Relaxed structures: Hf4Ir3Cu

One point defect at a time was put into Hf4Ir3Cu: Hf vacancy (next to 2 Hf and 7 Ir); Ir vacancy (site 1 of 3). The perfect cell has 32 atoms. Its lattice was held, and the atoms relaxed.

A neutral Hf vacancy (next to 2 Hf and 7 Ir) in Hf4Ir3Cu (Pmm2), 32-atom cell, relaxed in r2SCAN:
{"group": "Fmm2", "cell": {"a": 8.777, "b": 12.662, "c": 20.353}, "sites": [["Cu", "8b", 0.25, 0.25, 0.0965], ["Cu", "8d", 0.2471, 0, 0.0953], ["Hf", "4a", 0, 0, 0.8767], ["Hf", "8b", 0.25, 0.25, 0.2362], ["Hf", "8c", 0, 0.1242, 0.6235], ["Hf", "8c", 0, 0.1269, 0.1282], ["Hf", "8c", 0, 0.2419, 0.3744], ["Hf", "8d", 0.243, 0, 0.7323], ["Hf", "16e", 0.248, 0.1255, 0.9797], ["Ir", "4a", 0, 0, 0.0149], ["Ir", "4a", 0, 0, 0.5159], ["Ir", "8c", 0, 0.1167, 0.2568], ["Ir", "8c", 0, 0.1281, 0.7537], ["Ir", "8c", 0, 0.2491, 0.5133], ["Ir", "16e", 0.2449, 0.1237, 0.8493]]}

A neutral Hf vacancy (next to 2 Hf and 7 Ir) in Hf4Ir3Cu (Pmm2), 32-atom cell, relaxed in PBEsol:
{"group": "Fmm2", "cell": {"a": 8.747, "b": 12.549, "c": 20.226}, "sites": [["Cu", "8b", 0.25, 0.25, 0.0963], ["Cu", "8d", 0.2474, 0, 0.0949], ["Hf", "4a", 0, 0, 0.8772], ["Hf", "8b", 0.25, 0.25, 0.2359], ["Hf", "8c", 0, 0.1243, 0.6239], ["Hf", "8c", 0, 0.1267, 0.1288], ["Hf", "8c", 0, 0.2414, 0.375], ["Hf", "8d", 0.2425, 0, 0.7314], ["Hf", "16e", 0.2487, 0.1254, 0.9795], ["Ir", "4a", 0, 0, 0.0147], ["Ir", "4a", 0, 0, 0.5153], ["Ir", "8c", 0, 0.1163, 0.2578], ["Ir", "8c", 0, 0.1283, 0.7545], ["Ir", "8c", 0, 0.2497, 0.5132], ["Ir", "16e", 0.2456, 0.1231, 0.8489]]}

A neutral Ir vacancy (site 1 of 3) in Hf4Ir3Cu (Pmm2), 32-atom cell, relaxed in r2SCAN:
{"group": "Fmm2", "cell": {"a": 8.777, "b": 12.662, "c": 20.353}, "sites": [["Cu", "16e", 0.2496, 0.1211, 0.972], ["Hf", "4a", 0, 0, 0.5048], ["Hf", "4a", 0, 0, 0.9972], ["Hf", "8b", 0.25, 0.25, 0.3571], ["Hf", "8c", 0, 0.1255, 0.7494], ["Hf", "8c", 0, 0.1256, 0.2488], ["Hf", "8c", 0, 0.2491, 0.9996], ["Hf", "8d", 0.2462, 0, 0.355], ["Hf", "16e", 0.24, 0.126, 0.1102], ["Ir", "4a", 0, 0, 0.6325], ["Ir", "8b", 0.25, 0.25, 0.225], ["Ir", "8c", 0, 0.123, 0.8885], ["Ir", "8c", 0, 0.1241, 0.3891], ["Ir", "8c", 0, 0.2386, 0.6284], ["Ir", "8d", 0.2436, 0, 0.2221]]}

A neutral Ir vacancy (site 1 of 3) in Hf4Ir3Cu (Pmm2), 32-atom cell, relaxed in PBEsol:
{"group": "Fmm2", "cell": {"a": 8.747, "b": 12.549, "c": 20.226}, "sites": [["Cu", "16e", 0.2497, 0.1212, 0.9717], ["Hf", "4a", 0, 0, 0.5053], ["Hf", "4a", 0, 0, 0.9987], ["Hf", "8b", 0.25, 0.25, 0.3568], ["Hf", "8c", 0, 0.1254, 0.249], ["Hf", "8c", 0, 0.1254, 0.7504], ["Hf", "8c", 0, 0.2495, 0], ["Hf", "8d", 0.2466, 0, 0.3548], ["Hf", "16e", 0.2383, 0.1256, 0.1096], ["Ir", "4a", 0, 0, 0.6332], ["Ir", "8b", 0.25, 0.25, 0.2245], ["Ir", "8c", 0, 0.1231, 0.8886], ["Ir", "8c", 0, 0.124, 0.3885], ["Ir", "8c", 0, 0.2374, 0.6289], ["Ir", "8d", 0.2439, 0, 0.222]]}
